Relaxed structures from a DFT study of an adatom of Au on free-standing monolayer 1T-SnSe2

They can include metastable forms and reference structures, such as a clean host or a free molecule. Learned potentials proposed many of the starting structures, and made any amorphous part.

A slab (AuSe72Sn36, charge +1), relaxed in HSE06:
109
Lattice="22.9362 0 0 -11.4681 19.8634 0 0 0 19" pbc="T T F"
Se 2.005 1.252 7.634
Se 11.386 17.502 7.632
Se -7.644 17.656 7.643
Se 5.785 1.133 7.667
Se 9.59 1.112 7.716
Se 7.664 4.425 7.715
Se 5.736 7.728 7.731
Se 9.569 7.718 7.728
Se -3.819 11.02 7.736
Se 3.815 11.04 7.74
Se 7.644 11.032 7.731
Se 11.469 11.014 7.714
Se 15.301 11.002 7.715
Se -5.732 14.33 7.683
Se -1.908 14.344 7.715
Se 13.38 14.288 7.665
Se -3.808 17.663 7.684
Se 0.015 17.662 7.737
Se 13.422 1.105 7.791
Se 3.81 4.43 7.761
Se 11.5 4.407 7.751
Se 15.34 4.386 7.832
Se -1.911 7.705 7.817
Se 1.887 7.721 7.781
Se 13.402 7.7 7.75
Se 17.222 7.687 7.791
Se -0.007 11.03 7.751
Se 9.536 14.349 7.759
Se 1.912 14.355 7.751
Se 5.726 14.369 7.78
Se 3.84 17.666 7.817
Se 17.284 1.086 7.947
Se -0.036 4.402 7.932
Se 19.17 4.352 7.947
Se 7.638 17.694 7.93
Se 21.024 1.104 8.04
Sn -11.253 19.739 8.809
Sn 3.918 0.007 9.188
Sn -5.709 16.538 9.223
Sn 13.421 16.467 9.187
Sn 7.678 0.001 9.255
Sn 11.468 -0.002 9.31
Sn 5.765 3.337 9.275
Sn 9.573 3.316 9.29
Sn 7.659 6.628 9.292
Sn 11.476 6.617 9.307
Sn 3.841 6.666 9.318
Sn -5.732 9.933 9.309
Sn -1.915 9.945 9.33
Sn 1.912 9.947 9.316
Sn 5.731 9.934 9.296
Sn 9.558 9.918 9.292
Sn 13.384 9.915 9.289
Sn -7.629 13.214 9.253
Sn -3.817 13.239 9.273
Sn -0.004 13.245 9.299
Sn 3.81 13.235 9.316
Sn 7.617 13.205 9.317
Sn 11.461 13.202 9.273
Sn -1.905 16.55 9.273
Sn 1.898 16.549 9.331
Sn 13.385 3.312 9.358
Sn 1.958 3.403 9.409
Sn 15.293 6.616 9.358
Sn -3.831 6.652 9.409
Sn 0.002 6.669 9.413
Sn 5.694 16.528 9.413
Sn 9.501 16.466 9.406
Sn 3.792 19.855 9.409
Sn 17.199 3.313 9.481
Sn -1.905 3.393 9.638
Sn 7.578 19.817 9.636
Se -9.589 18.777 10.659
Se 3.853 2.16 10.826
Se 7.642 2.196 10.831
Se 13.388 12.148 10.829
Se -5.743 12.165 10.844
Se 11.524 15.447 10.824
Se -7.638 15.464 10.793
Se -3.836 15.457 10.821
Se -5.743 18.746 10.793
Se -1.938 18.754 10.845
Se 11.447 2.201 10.881
Se 5.751 5.517 10.858
Se 9.556 5.515 10.859
Se 13.365 5.526 10.904
Se 1.98 5.604 10.946
Se 7.649 8.827 10.856
Se 11.471 8.831 10.858
Se -3.843 8.891 10.913
Se 0.008 8.882 10.921
Se 3.838 8.855 10.878
Se 15.286 8.85 10.88
Se 1.901 12.145 10.877
Se 5.72 12.113 10.878
Se 9.566 12.125 10.856
Se -1.922 12.162 10.866
Se 7.606 15.349 10.945
Se -0.026 15.447 10.866
Se 3.78 15.416 10.921
Se 1.847 18.746 10.914
Se 15.252 2.203 10.978
Se 17.186 5.554 10.977
Se -1.944 5.669 11.043
Se 5.588 18.713 11.043
Se 19.099 2.215 11.119
Se 0.101 2.677 11.284
Se 9.204 18.438 11.281
Au 22.262 0.391 11.368

A slab (AuSe72Sn36, charge +1), relaxed in HSE06:
109
Lattice="22.9362 0 0 -11.4681 19.8634 0 0 0 19" pbc="T T F"
Se 2.085 1.201 7.816
Se 20.851 1.203 7.807
Se 11.471 17.458 7.817
Se 9.553 1.106 7.922
Se 13.382 1.106 7.92
Se 7.639 4.409 7.926
Se 11.468 4.412 7.914
Se 15.296 4.41 7.923
Se -1.91 7.726 7.924
Se 1.911 7.726 7.925
Se 5.737 7.72 7.917
Se 9.556 7.725 7.913
Se 13.38 7.725 7.912
Se 17.2 7.721 7.915
Se -3.824 11.036 7.904
Se 0 11.035 7.903
Se 3.825 11.035 7.904
Se 7.651 11.037 7.917
Se 11.468 11.044 7.924
Se 15.286 11.038 7.917
Se -5.733 14.348 7.931
Se -1.912 14.348 7.907
Se 1.913 14.347 7.906
Se 5.733 14.347 7.929
Se -3.823 17.656 7.933
Se 0 17.658 7.909
Se 3.822 17.655 7.93
Se 5.727 1.096 7.966
Se 17.208 1.097 7.96
Se 0.001 4.431 7.978
Se 3.816 4.41 7.961
Se 19.121 4.411 7.957
Se 9.556 14.355 7.962
Se 13.381 14.357 7.965
Se -7.632 17.649 7.989
Se 7.631 17.648 7.982
Sn -0.003 0.002 8.498
Sn 5.752 3.321 9.515
Sn 9.563 3.315 9.487
Sn 13.374 3.315 9.485
Sn 17.184 3.321 9.51
Sn 7.653 6.624 9.484
Sn 11.468 6.621 9.475
Sn 15.284 6.624 9.481
Sn -3.835 6.66 9.498
Sn 0 6.673 9.513
Sn 3.835 6.66 9.5
Sn -5.731 9.933 9.473
Sn -1.913 9.946 9.471
Sn 1.913 9.946 9.472
Sn 5.732 9.933 9.474
Sn 9.558 9.924 9.483
Sn 13.379 9.924 9.483
Sn -7.618 13.212 9.504
Sn -3.811 13.234 9.475
Sn 0 13.242 9.464
Sn 3.811 13.234 9.474
Sn 7.619 13.213 9.502
Sn 11.469 13.222 9.514
Sn -5.69 16.527 9.522
Sn -1.898 16.547 9.478
Sn 1.898 16.547 9.477
Sn 5.69 16.527 9.518
Sn -3.783 19.855 9.508
Sn 0 19.86 9.48
Sn 3.783 19.855 9.504
Sn -1.926 3.409 9.568
Sn 1.926 3.408 9.571
Sn -9.479 16.492 9.581
Sn 9.48 16.492 9.574
Sn -7.553 19.827 9.581
Sn 7.553 19.827 9.572
Se 11.469 2.205 11.046
Se 9.56 5.521 11.044
Se 13.377 5.52 11.043
Se 7.643 8.83 11.042
Se 11.469 8.825 11.043
Se 15.294 8.829 11.041
Se -3.828 8.854 11.047
Se 3.829 8.855 11.049
Se -1.905 12.141 11.037
Se 1.905 12.141 11.037
Se 0 15.441 11.04
Au 0.004 -0.002 11.128
Se 3.803 2.199 11.076
Se 7.655 2.207 11.063
Se 15.283 2.207 11.06
Se 19.132 2.197 11.07
Se 5.737 5.527 11.06
Se 17.2 5.526 11.056
Se -1.936 5.605 11.092
Se 1.936 5.606 11.093
Se 0 8.865 11.053
Se -5.713 12.118 11.051
Se 5.714 12.119 11.05
Se 9.551 12.131 11.06
Se 13.385 12.131 11.06
Se -7.581 15.381 11.101
Se -3.79 15.429 11.06
Se 3.791 15.43 11.058
Se 7.582 15.384 11.097
Se 11.466 15.47 11.077
Se -5.644 18.738 11.103
Se 5.647 18.738 11.097
Se -1.884 18.752 11.056
Se 1.886 18.752 11.054
Se -0.001 2.492 11.178
Se -9.305 18.615 11.193
Se 9.31 18.619 11.181

A slab (AuSe72Sn36, net moment 1 μB), relaxed in HSE06:
109
Lattice="22.9362 0 0 -11.4681 19.8634 0 0 0 19" pbc="T T F"
Se 2.112 1.226 7.786
Se 20.816 1.225 7.805
Se 11.463 17.422 7.786
Se 5.727 1.1 7.942
Se 9.563 1.106 7.91
Se 13.383 1.106 7.925
Se 7.641 4.413 7.915
Se 11.473 4.41 7.912
Se 15.3 4.41 7.934
Se -1.905 7.731 7.935
Se 1.902 7.734 7.93
Se 5.734 7.727 7.917
Se 9.554 7.727 7.908
Se 13.386 7.724 7.912
Se 17.203 7.721 7.925
Se -3.82 11.032 7.908
Se 0.001 11.034 7.916
Se 3.821 11.037 7.915
Se 7.644 11.035 7.917
Se 11.467 11.041 7.915
Se 15.292 11.03 7.91
Se -5.722 14.346 7.909
Se -1.908 14.344 7.905
Se 1.913 14.347 7.916
Se 5.722 14.351 7.931
Se 13.379 14.354 7.942
Se -3.816 17.647 7.909
Se 3.821 17.649 7.935
Se 0.005 17.657 7.908
Se 17.21 1.099 7.973
Se -0.005 4.435 7.979
Se 3.811 4.414 7.952
Se 19.122 4.41 7.972
Se 9.551 14.357 7.953
Se -7.63 17.648 7.953
Se 7.625 17.651 7.98
Sn 0 0.001 8.575
Sn 11.468 -0.001 9.476
Sn 5.745 3.318 9.498
Sn 9.559 3.314 9.475
Sn 13.377 3.313 9.489
Sn 17.192 3.317 9.526
Sn -3.829 6.647 9.51
Sn 3.829 6.647 9.497
Sn 7.649 6.623 9.476
Sn 11.468 6.622 9.471
Sn 15.288 6.623 9.489
Sn 0 6.657 9.52
Sn -5.732 9.933 9.475
Sn -1.913 9.941 9.482
Sn 1.913 9.941 9.483
Sn 5.732 9.934 9.478
Sn 9.557 9.929 9.476
Sn 13.379 9.929 9.475
Sn -7.627 13.225 9.481
Sn -3.816 13.238 9.467
Sn 0 13.243 9.471
Sn 3.816 13.238 9.483
Sn 7.627 13.225 9.498
Sn 11.468 13.231 9.499
Sn -9.507 16.519 9.539
Sn -5.704 16.536 9.491
Sn 5.703 16.536 9.522
Sn -1.903 16.551 9.467
Sn 1.903 16.55 9.482
Sn -7.59 19.839 9.54
Sn -3.798 19.857 9.481
Sn 3.798 19.857 9.511
Sn -1.916 3.371 9.571
Sn 1.917 3.372 9.555
Sn 9.507 16.519 9.555
Sn 7.591 19.838 9.571
Se 7.656 2.214 11.046
Se 11.464 2.207 11.041
Se 9.559 5.519 11.035
Se 13.373 5.522 11.044
Se 7.647 8.828 11.037
Se 11.468 8.827 11.035
Se 15.29 8.833 11.04
Se -5.721 12.125 11.038
Se -1.912 12.144 11.038
Se 1.908 12.141 11.044
Se 13.38 12.127 11.046
Se -3.8 15.437 11.041
Se -0.005 15.449 11.038
Se -1.892 18.756 11.039
Se 3.821 2.202 11.061
Se 15.275 2.216 11.071
Se 19.12 2.204 11.087
Se 5.749 5.522 11.051
Se 17.187 5.528 11.07
Se -1.932 5.592 11.095
Se 1.936 5.588 11.085
Se -3.833 8.855 11.053
Se 0 8.861 11.062
Se 3.833 8.85 11.05
Se 5.721 12.12 11.051
Se 9.561 12.124 11.052
Se -7.593 15.396 11.064
Se 3.795 15.434 11.063
Se 7.597 15.393 11.086
Se 11.473 15.455 11.061
Se -5.661 18.742 11.064
Se 5.661 18.742 11.096
Se 1.883 18.756 11.054
Au 0.002 0 11.2
Se 0.006 2.514 11.214
Se -9.288 18.605 11.193
Se 9.295 18.603 11.214

A slab (AuSe72Sn36, charge -1), relaxed in r2SCAN+rVV10:
109
Lattice="22.8928 0 0 -11.4464 19.8258 0 0 0 19" pbc="T T F"
Se -7.618 17.617 7.649
Se 5.726 1.123 7.671
Se 9.563 1.107 7.667
Se 13.356 1.114 7.704
Se 2.022 1.231 7.664
Se 3.8 4.393 7.731
Se 7.631 4.408 7.674
Se 11.461 4.391 7.68
Se 15.293 4.389 7.743
Se -1.888 7.702 7.735
Se 1.872 7.709 7.719
Se 5.731 7.717 7.676
Se 9.528 7.717 7.667
Se 13.376 7.706 7.681
Se 17.161 7.703 7.707
Se -3.812 11.005 7.676
Se -0.001 10.998 7.685
Se 3.81 11.018 7.679
Se 7.629 11.004 7.675
Se 11.446 11.014 7.674
Se 15.27 10.992 7.669
Se -5.699 14.316 7.651
Se -1.91 14.32 7.664
Se 1.921 14.328 7.683
Se 9.543 14.339 7.729
Se 13.338 14.307 7.671
Se 5.707 14.351 7.716
Se 11.392 17.461 7.665
Se -3.8 17.604 7.65
Se 0.01 17.626 7.674
Se 3.833 17.611 7.731
Se 17.234 1.093 7.842
Se 19.118 4.357 7.844
Se 20.877 1.165 7.91
Se -0.024 4.388 7.87
Se 7.635 17.655 7.868
Sn -11.293 19.739 8.902
Sn -7.614 13.201 9.245
Sn -3.811 13.215 9.24
Sn 0 13.218 9.25
Sn -5.7 16.509 9.225
Sn -1.902 16.52 9.239
Sn -3.792 19.821 9.244
Sn 11.443 0 9.256
Sn 15.234 0.003 9.325
Sn 5.743 3.313 9.273
Sn 9.544 3.307 9.251
Sn 13.352 3.308 9.287
Sn -3.831 6.632 9.328
Sn 3.826 6.633 9.28
Sn 7.636 6.611 9.251
Sn 11.446 6.609 9.252
Sn 15.258 6.61 9.289
Sn -5.724 9.917 9.258
Sn -1.912 9.92 9.273
Sn 1.907 9.92 9.266
Sn 5.722 9.915 9.25
Sn 9.539 9.909 9.25
Sn 13.355 9.908 9.251
Sn 3.81 13.215 9.264
Sn 7.615 13.197 9.278
Sn 11.45 13.197 9.272
Sn -9.484 16.472 9.251
Sn 1.9 16.523 9.27
Sn -7.56 19.805 9.251
Sn 17.158 3.312 9.398
Sn 1.952 3.36 9.397
Sn -0.006 6.639 9.358
Sn 5.694 16.512 9.354
Sn 9.512 16.456 9.396
Sn -1.92 3.365 9.534
Sn 7.573 19.808 9.532
Se 7.643 2.218 10.834
Se 11.431 2.201 10.839
Se 5.755 5.507 10.846
Se 9.528 5.505 10.827
Se 3.827 8.845 10.845
Se 7.632 8.812 10.825
Se 11.443 8.823 10.827
Se 15.256 8.827 10.84
Se -5.703 12.112 10.829
Se -1.92 12.126 10.833
Se 1.912 12.114 10.839
Se 5.701 12.09 10.843
Se 9.555 12.09 10.845
Se 13.348 12.1 10.834
Se -7.6 15.411 10.823
Se -3.807 15.416 10.814
Se -0.014 15.428 10.832
Se -9.41 18.651 10.786
Se -5.698 18.704 10.823
Se -1.893 18.711 10.827
Se 3.859 2.171 10.866
Se 15.21 2.225 10.918
Se 13.345 5.513 10.852
Se 17.125 5.542 10.92
Se 1.945 5.59 10.926
Se -3.84 8.866 10.863
Se 0.005 8.86 10.877
Se 7.578 15.347 10.924
Se 3.776 15.394 10.875
Se 11.496 15.4 10.865
Se 1.849 18.719 10.86
Se -1.94 5.639 10.981
Se 5.593 18.688 10.978
Se 19.038 2.226 11.055
Se 0.063 2.702 11.278
Se 9.139 18.422 11.276
Au 22.145 0.433 11.351

A slab (AuSe72Sn36, charge -1), relaxed in r2SCAN+rVV10:
109
Lattice="22.8928 0 0 -11.4464 19.8258 0 0 0 19" pbc="T T F"
Se 2.135 1.234 7.775
Se 20.754 1.236 7.772
Se 11.446 17.359 7.776
Se 5.711 1.104 7.945
Se 9.552 1.113 7.914
Se 13.34 1.113 7.914
Se 17.181 1.104 7.945
Se 3.812 4.396 7.946
Se 7.629 4.406 7.926
Se 11.446 4.396 7.92
Se 15.263 4.406 7.925
Se 19.082 4.396 7.946
Se -1.893 7.723 7.913
Se 1.893 7.723 7.914
Se 5.739 7.717 7.917
Se 9.529 7.716 7.921
Se 13.363 7.716 7.92
Se 17.154 7.718 7.915
Se -3.818 11.013 7.903
Se 0 11.006 7.901
Se 3.818 11.013 7.905
Se 7.633 10.998 7.917
Se 11.446 11.016 7.926
Se 15.259 10.998 7.915
Se -5.705 14.326 7.911
Se -1.915 14.323 7.898
Se 1.915 14.323 7.9
Se 5.705 14.325 7.912
Se 9.546 14.328 7.946
Se 13.346 14.329 7.945
Se -3.812 17.605 7.91
Se 0 17.626 7.902
Se 3.812 17.604 7.911
Se 0 4.425 7.959
Se -7.616 17.614 7.957
Se 7.615 17.614 7.958
Sn 22.889 0.002 8.558
Sn 11.446 0 9.486
Sn 5.733 3.311 9.52
Sn 9.541 3.307 9.501
Sn 13.352 3.307 9.501
Sn 17.159 3.311 9.519
Sn -3.823 6.63 9.503
Sn 0 6.641 9.514
Sn 3.822 6.63 9.505
Sn 7.633 6.61 9.503
Sn 11.446 6.609 9.499
Sn 15.259 6.61 9.501
Sn -5.723 9.914 9.488
Sn -1.91 9.919 9.481
Sn 1.909 9.919 9.482
Sn 5.722 9.914 9.49
Sn 9.539 9.911 9.502
Sn 13.354 9.911 9.501
Sn -7.616 13.202 9.501
Sn -3.811 13.214 9.479
Sn 0 13.218 9.471
Sn 3.811 13.214 9.481
Sn 7.616 13.202 9.504
Sn 11.446 13.207 9.519
Sn -5.696 16.507 9.51
Sn -1.902 16.521 9.479
Sn 1.902 16.521 9.48
Sn 5.696 16.507 9.511
Sn -3.794 19.822 9.501
Sn 3.794 19.822 9.502
Sn -1.915 3.361 9.556
Sn 1.914 3.36 9.553
Sn -9.494 16.49 9.554
Sn 9.494 16.49 9.554
Sn -7.58 19.804 9.553
Sn 7.579 19.804 9.553
Se 3.808 2.199 11.09
Se 7.641 2.221 11.086
Se 11.446 2.199 11.072
Se 15.251 2.221 11.086
Se 19.083 2.199 11.091
Se 5.744 5.508 11.088
Se 9.533 5.504 11.078
Se 13.36 5.504 11.077
Se 17.149 5.508 11.087
Se -1.917 5.572 11.102
Se 1.916 5.57 11.101
Se -3.823 8.841 11.07
Se 0 8.842 11.072
Se 3.822 8.84 11.072
Se 7.628 8.814 11.074
Se 11.447 8.819 11.078
Se 15.265 8.814 11.072
Se -5.703 12.097 11.068
Se -1.913 12.115 11.056
Se 1.912 12.115 11.057
Se 5.702 12.097 11.07
Se 9.549 12.099 11.087
Se 13.344 12.099 11.086
Se -7.579 15.381 11.099
Se -3.79 15.406 11.069
Se -0.001 15.426 11.055
Se 3.79 15.406 11.07
Se 7.58 15.382 11.1
Se 11.446 15.428 11.091
Se -5.663 18.7 11.099
Se -1.88 18.717 11.067
Se 1.879 18.717 11.068
Se 5.663 18.701 11.099
Se 0.001 2.505 11.225
Se -9.274 18.574 11.228
Se 9.274 18.573 11.227
Au 11.446 19.822 11.16

A slab (AuSe72Sn36, charge -1, net moment 2 μB), relaxed in r2SCAN+rVV10:
109
Lattice="22.8928 0 0 -11.4464 19.8258 0 0 0 19" pbc="T T F"
Se 2.112 1.215 7.774
Se 20.786 1.216 7.783
Se 11.45 17.39 7.775
Se 5.722 1.098 7.938
Se 9.541 1.097 7.9
Se 13.355 1.105 7.902
Se 17.176 1.088 7.941
Se 3.82 4.409 7.937
Se 7.621 4.408 7.908
Se 11.456 4.41 7.901
Se 15.26 4.408 7.91
Se 19.093 4.408 7.941
Se -1.903 7.705 7.904
Se 1.904 7.712 7.904
Se 5.73 7.699 7.899
Se 9.54 7.71 7.902
Se 13.356 7.701 7.901
Se 17.167 7.708 7.902
Se -3.825 11.017 7.884
Se 0.009 11.017 7.881
Se 3.813 11.017 7.883
Se 7.645 11.016 7.899
Se 11.44 11.024 7.909
Se 15.267 11.016 7.9
Se -5.718 14.313 7.903
Se -1.907 14.319 7.883
Se 1.911 14.31 7.882
Se 5.72 14.321 7.904
Se 9.539 14.314 7.938
Se 13.357 14.322 7.939
Se -7.622 17.619 7.949
Se -3.807 17.622 7.902
Se -0.006 17.632 7.884
Se 3.823 17.622 7.904
Se -0.007 4.423 7.956
Se 7.613 17.622 7.957
Sn 0.005 -0.002 8.553
Sn 11.449 -0.001 9.473
Sn 5.739 3.312 9.509
Sn 9.544 3.307 9.485
Sn 13.352 3.307 9.486
Sn 17.157 3.312 9.511
Sn -3.822 6.635 9.495
Sn 0.001 6.645 9.507
Sn 3.827 6.634 9.493
Sn 7.638 6.609 9.484
Sn 11.449 6.608 9.479
Sn 15.259 6.61 9.486
Sn -5.72 9.913 9.472
Sn -1.908 9.922 9.465
Sn 1.911 9.921 9.464
Sn 5.725 9.912 9.47
Sn 9.543 9.908 9.484
Sn 13.355 9.908 9.485
Sn -7.61 13.195 9.494
Sn -3.807 13.211 9.466
Sn 0.002 13.217 9.454
Sn 3.811 13.211 9.465
Sn 7.615 13.195 9.493
Sn 11.449 13.202 9.51
Sn -5.69 16.503 9.505
Sn -1.898 16.518 9.466
Sn 1.9 16.518 9.465
Sn 5.693 16.504 9.507
Sn -7.565 19.8 9.55
Sn -3.785 19.82 9.494
Sn 3.79 19.82 9.496
Sn -1.916 3.37 9.561
Sn 1.919 3.37 9.553
Sn -9.483 16.479 9.55
Sn 9.487 16.48 9.555
Sn 7.571 19.801 9.562
Se -1.9 12.127 11.042
Se 1.906 12.118 11.039
Se -0.004 15.408 11.042
Se 3.814 2.194 11.084
Se 7.637 2.201 11.075
Se 11.456 2.193 11.059
Se 15.245 2.201 11.076
Se 19.093 2.195 11.092
Se 5.735 5.515 11.072
Se 9.545 5.518 11.061
Se 13.354 5.509 11.06
Se 17.163 5.524 11.076
Se -1.928 5.58 11.097
Se 1.931 5.585 11.094
Se -3.825 8.83 11.058
Se 0.01 8.841 11.061
Se 3.817 8.831 11.056
Se 7.637 8.808 11.057
Se 11.441 8.802 11.061
Se 15.276 8.809 11.059
Se -5.704 12.096 11.056
Se 5.707 12.105 11.056
Se 9.539 12.103 11.073
Se 13.36 12.112 11.075
Se -7.582 15.359 11.095
Se -3.777 15.398 11.061
Se 3.795 15.397 11.061
Se 7.575 15.361 11.095
Se 11.454 15.427 11.085
Se -5.645 18.714 11.095
Se -1.881 18.719 11.056
Se 1.887 18.724 11.058
Se 5.65 18.706 11.098
Au 22.889 0.001 11.157
Se 0 2.501 11.225
Se -9.281 18.577 11.207
Se 9.279 18.576 11.226

A slab (AuSe72Sn36, charge -1), relaxed in HSE06:
109
Lattice="22.9362 0 0 -11.4681 19.8634 0 0 0 19" pbc="T T F"
Se 2.161 1.248 7.784
Se 20.775 1.248 7.783
Se 11.468 17.368 7.784
Se 9.567 1.109 7.923
Se 13.369 1.109 7.922
Se 7.642 4.412 7.931
Se 11.468 4.406 7.924
Se 15.294 4.412 7.93
Se -1.896 7.738 7.919
Se 1.897 7.738 7.92
Se 5.744 7.731 7.922
Se 9.549 7.729 7.924
Se 13.387 7.729 7.923
Se 17.193 7.731 7.921
Se -3.824 11.035 7.909
Se 0 11.032 7.907
Se 3.825 11.034 7.909
Se 7.645 11.024 7.922
Se 11.468 11.04 7.931
Se 15.291 11.025 7.922
Se -1.914 14.348 7.907
Se 1.915 14.348 7.907
Se -5.715 14.352 7.92
Se 5.716 14.352 7.921
Se -3.819 17.638 7.92
Se 3.819 17.637 7.92
Se 0 17.658 7.91
Se 5.723 1.101 7.958
Se 17.213 1.101 7.957
Se 0 4.432 7.968
Se 3.815 4.406 7.958
Se 19.122 4.406 7.957
Se 9.56 14.357 7.958
Se 13.376 14.357 7.958
Se -7.629 17.648 7.969
Se 7.63 17.647 7.968
Sn -0.001 0 8.589
Sn 11.468 0 9.48
Sn 5.741 3.315 9.515
Sn 9.557 3.311 9.491
Sn 13.379 3.311 9.491
Sn 17.195 3.315 9.514
Sn -1.913 3.354 9.549
Sn 1.914 3.354 9.55
Sn -3.826 6.638 9.495
Sn 0 6.648 9.506
Sn 3.827 6.638 9.496
Sn 7.646 6.621 9.491
Sn 11.468 6.621 9.485
Sn 15.29 6.622 9.49
Sn -5.733 9.932 9.478
Sn -1.913 9.936 9.472
Sn 1.913 9.936 9.472
Sn 5.734 9.932 9.479
Sn 9.557 9.931 9.491
Sn 13.379 9.931 9.49
Sn -7.633 13.231 9.496
Sn -3.819 13.239 9.472
Sn 0 13.242 9.463
Sn 3.82 13.239 9.473
Sn 7.633 13.231 9.497
Sn 11.468 13.234 9.515
Sn -5.71 16.539 9.507
Sn 5.711 16.539 9.507
Sn -1.907 16.552 9.472
Sn 1.907 16.552 9.473
Sn 7.607 19.844 9.55
Sn -3.806 19.858 9.497
Sn 3.806 19.859 9.496
Sn -9.52 16.529 9.551
Sn 9.521 16.53 9.55
Sn -7.606 19.844 9.551
Se 11.468 2.205 11.048
Se 9.556 5.517 11.05
Se 13.381 5.517 11.049
Se 7.644 8.829 11.048
Se 11.469 8.83 11.049
Se 15.293 8.83 11.048
Se -3.83 8.853 11.045
Se 0 8.858 11.049
Se 3.831 8.853 11.046
Se -5.717 12.12 11.045
Se -1.913 12.138 11.032
Se 1.913 12.138 11.033
Se 5.717 12.12 11.046
Se -3.797 15.434 11.049
Se 3.797 15.434 11.05
Se 0 15.451 11.033
Se -1.886 18.754 11.046
Se 1.887 18.755 11.046
Se 3.822 2.207 11.076
Se 7.659 2.225 11.065
Se 15.277 2.225 11.065
Se 19.114 2.207 11.074
Se 5.756 5.521 11.065
Se 17.18 5.521 11.064
Se -1.923 5.582 11.078
Se 1.923 5.581 11.079
Se 9.565 12.118 11.065
Se 13.371 12.118 11.065
Se -7.596 15.407 11.079
Se 7.597 15.407 11.079
Se 11.468 15.45 11.075
Se -5.673 18.738 11.08
Se 5.673 18.739 11.079
Au 0.002 0 11.215
Se 0 2.523 11.216
Se -9.283 18.602 11.217
Se 9.284 18.603 11.216

A slab (AuSe72Sn36, charge -1), relaxed in HSE06:
109
Lattice="22.9362 0 0 -11.4681 19.8634 0 0 0 19" pbc="T T F"
Se -5.705 14.335 7.639
Se -7.618 17.641 7.643
Se -3.799 17.638 7.64
Se 5.737 1.117 7.683
Se 9.576 1.11 7.673
Se 13.379 1.116 7.705
Se 2.059 1.238 7.655
Se 3.81 4.405 7.744
Se 7.645 4.417 7.696
Se 11.476 4.407 7.698
Se 15.309 4.404 7.741
Se -1.893 7.718 7.721
Se 1.887 7.723 7.721
Se 5.741 7.729 7.701
Se 9.548 7.73 7.697
Se 13.389 7.722 7.698
Se 17.192 7.719 7.704
Se -3.818 11.022 7.664
Se 0.006 11.021 7.68
Se 3.825 11.034 7.69
Se 7.645 11.028 7.701
Se 11.465 11.034 7.695
Se 15.295 11.015 7.672
Se -1.902 14.341 7.652
Se 1.927 14.349 7.68
Se 13.369 14.336 7.682
Se 5.724 14.369 7.721
Se 9.559 14.362 7.744
Se 11.425 17.461 7.654
Se 3.838 17.644 7.723
Se 0.014 17.659 7.666
Se 17.245 1.094 7.823
Se 19.143 4.382 7.822
Se 20.863 1.197 7.852
Se -0.018 4.399 7.852
Se 7.649 17.68 7.852
Sn -11.339 19.788 8.874
Sn 11.466 -0.001 9.24
Sn -5.733 9.934 9.239
Sn -1.914 9.933 9.246
Sn -7.625 13.229 9.227
Sn -3.815 13.237 9.209
Sn 0.004 13.241 9.226
Sn -9.495 16.517 9.247
Sn -5.708 16.538 9.199
Sn -1.903 16.549 9.21
Sn 1.909 16.555 9.247
Sn -7.584 19.828 9.247
Sn -3.801 19.853 9.228
Sn 15.267 0.004 9.302
Sn 5.748 3.311 9.275
Sn 9.558 3.31 9.254
Sn 13.375 3.314 9.281
Sn -0.007 6.643 9.332
Sn 3.829 6.637 9.281
Sn 7.647 6.621 9.264
Sn 11.466 6.623 9.261
Sn 15.287 6.624 9.28
Sn 19.098 6.641 9.301
Sn 1.913 9.934 9.253
Sn 5.733 9.932 9.258
Sn 9.558 9.931 9.264
Sn 13.381 9.931 9.253
Sn 3.822 13.241 9.254
Sn 7.635 13.229 9.281
Sn 11.475 13.23 9.275
Sn 5.712 16.548 9.333
Sn 1.947 3.348 9.38
Sn 17.189 3.319 9.367
Sn 9.543 16.504 9.38
Sn -1.928 3.359 9.484
Sn 7.596 19.854 9.484
Se 3.864 2.174 10.846
Se 7.66 2.212 10.815
Se 11.454 2.201 10.818
Se 5.762 5.515 10.836
Se 9.551 5.515 10.82
Se 13.368 5.524 10.834
Se 7.646 8.828 10.823
Se 11.468 8.835 10.82
Se 15.29 8.844 10.817
Se -3.844 8.874 10.823
Se 0 8.871 10.841
Se 3.831 8.854 10.828
Se -5.712 12.132 10.789
Se -1.918 12.146 10.79
Se 1.911 12.139 10.807
Se 5.716 12.119 10.828
Se 9.574 12.116 10.836
Se 13.383 12.124 10.815
Se -7.599 15.421 10.788
Se -3.806 15.44 10.771
Se 3.786 15.428 10.842
Se 11.518 15.43 10.846
Se -0.01 15.452 10.791
Se -9.368 18.651 10.793
Se -5.687 18.734 10.789
Se -1.894 18.744 10.791
Se 1.861 18.756 10.824
Se 15.239 2.229 10.883
Se -1.951 5.639 10.93
Se 1.943 5.592 10.894
Se 17.158 5.552 10.882
Se 7.597 15.385 10.895
Se 5.609 18.734 10.93
Se 19.061 2.238 11
Se 0.039 2.717 11.234
Se 9.136 18.472 11.233
Au 22.184 0.436 11.361
